Relaxed structures from a DFT study of a free-standing (001) film of 6 cation layers cut from monoclinic (P21/c) Hf0.5Zr0.5O2; Hf and Zr in alternate planes, with 2 HF taken up on each face per 27 Å² cell

They can include metastable forms, forms that only their symmetry keeps from distorting, and reference structures, such as a clean host or a free molecule. Many lattices were held, and may come from another functional. Learned potentials proposed many of the starting structures, and made any amorphous part.

A film (4 F, 4 H, 6 Hf, 24 O and 6 Zr atoms), relaxed in r2SCAN+rVV10:
44
Lattice="5.1087 0 0 0 5.2076 0 0 0 31.7" pbc="T T F"
H 2.333 1.669 7.023
O 2.016 0.836 7.391
H 1.05 0.93 7.586
F 4.04 3.917 8.242
O 4.567 1.338 8.444
F 1.414 4.236 9.026
Hf 3.124 0.286 9.302
Zr 0.065 2.764 9.705
O 1.822 1.702 10.019
O 3.641 3.987 10.72
O 4.123 1.304 10.973
O 0.851 3.488 11.631
Hf 2.548 2.404 11.927
Zr 4.783 4.993 12.364
O 1.387 0.895 12.65
O 3.189 3.875 13.337
O 3.684 1.352 13.56
O 0.407 4.359 14.278
Hf 2.139 0.229 14.543
Zr 4.344 2.822 14.97
O 0.965 1.743 15.252
O 2.758 3.949 15.952
O 3.259 1.262 16.163
O 5.076 3.448 16.9
Hf 1.706 2.389 17.152
Zr 3.918 4.995 17.583
O 0.541 0.862 17.854
O 2.324 3.871 18.57
O 2.829 1.353 18.762
O 4.646 4.37 19.51
Hf 1.282 0.22 19.758
Zr 3.481 2.822 20.192
O 0.104 1.746 20.458
O 1.876 3.936 21.186
O 2.406 1.235 21.359
O 4.204 3.451 22.11
Hf 0.855 2.41 22.33
Zr 3.02 4.951 22.866
O 4.8 0.876 23.078
O 1.343 3.92 23.719
H 0.13 0.392 23.798
F 2.029 1.444 23.811
H 1.578 3.661 24.62
F 3.624 4.489 24.677

A film (4 F, 4 H, 6 Hf, 24 O and 6 Zr atoms), relaxed in r2SCAN+rVV10:
44
Lattice="5.1087 0 0 0 5.2076 0 0 0 31.5" pbc="T T F"
H 2.345 1.723 6.994
O 2.033 0.885 7.354
H 1.065 0.972 7.547
F 4.067 3.958 8.199
O 4.583 1.374 8.406
F 1.451 4.248 8.955
Hf 3.14 0.322 9.261
Zr 0.084 2.805 9.66
O 1.829 1.72 9.991
O 3.661 4.024 10.677
O 4.138 1.348 10.938
O 0.888 3.555 11.559
Hf 2.563 2.441 11.887
Zr 4.801 5.027 12.32
O 1.382 0.966 12.638
O 3.21 3.913 13.295
O 3.693 1.381 13.532
O 0.454 4.35 14.196
Hf 2.15 0.268 14.511
Zr 4.359 2.866 14.932
O 0.94 1.722 15.269
O 2.778 3.987 15.917
O 3.26 1.315 16.148
O 0.031 3.566 16.797
Hf 1.71 2.428 17.132
Zr 3.931 5.029 17.555
O 0.485 1 17.919
O 2.343 3.924 18.547
O 2.815 1.385 18.763
O 4.736 4.275 19.371
Hf 1.271 0.254 19.759
Zr 3.47 2.883 20.185
O 5.071 1.6 20.599
O 1.903 3.963 21.184
O 2.37 1.326 21.348
O 4.396 3.787 21.941
Hf 0.789 2.405 22.33
Zr 3.064 5.028 22.852
F 4.152 1.614 23.217
O 1.355 0.846 23.643
O 1.904 3.473 23.735
H 0.681 0.391 24.176
H 2.291 3.048 24.506
F 4.114 4.683 24.503

A film (4 F, 4 H, 6 Hf, 24 O and 6 Zr atoms), relaxed in r2SCAN+rVV10:
44
Lattice="5.1087 0 0 0 5.2076 0 0 0 31.7" pbc="T T F"
H 2.32 1.647 7.02
O 2.005 0.815 7.393
H 1.039 0.911 7.59
F 4.03 3.902 8.245
O 4.56 1.324 8.445
F 1.404 4.224 9.033
Hf 3.117 0.272 9.304
Zr 0.057 2.749 9.707
O 1.817 1.691 10.019
O 3.634 3.973 10.723
O 4.117 1.29 10.974
O 0.841 3.47 11.639
Hf 2.544 2.393 11.928
Zr 4.778 4.982 12.366
O 1.387 0.877 12.646
O 3.184 3.865 13.339
O 3.682 1.344 13.558
O 0.398 4.361 14.289
Hf 2.137 0.22 14.544
Zr 4.344 2.811 14.971
O 0.974 1.749 15.242
O 2.759 3.942 15.953
O 3.262 1.253 16.158
O 5.068 3.424 16.915
Hf 1.711 2.386 17.15
Zr 3.924 4.993 17.579
O 0.564 0.832 17.828
O 2.332 3.868 18.568
O 2.842 1.354 18.752
O 4.636 4.402 19.528
Hf 1.292 0.219 19.745
Zr 3.502 2.815 20.182
O 0.153 1.805 20.391
O 1.898 3.917 21.176
O 2.401 1.204 21.344
O 4.191 3.433 22.136
Hf 0.878 2.457 22.303
F 4.788 0.867 22.801
Zr 2.986 4.961 22.887
O 1.306 3.974 23.712
O 2.083 1.49 23.781
H 0.56 4.402 24.171
F 3.875 4.595 24.621
H 2.15 1.819 24.68
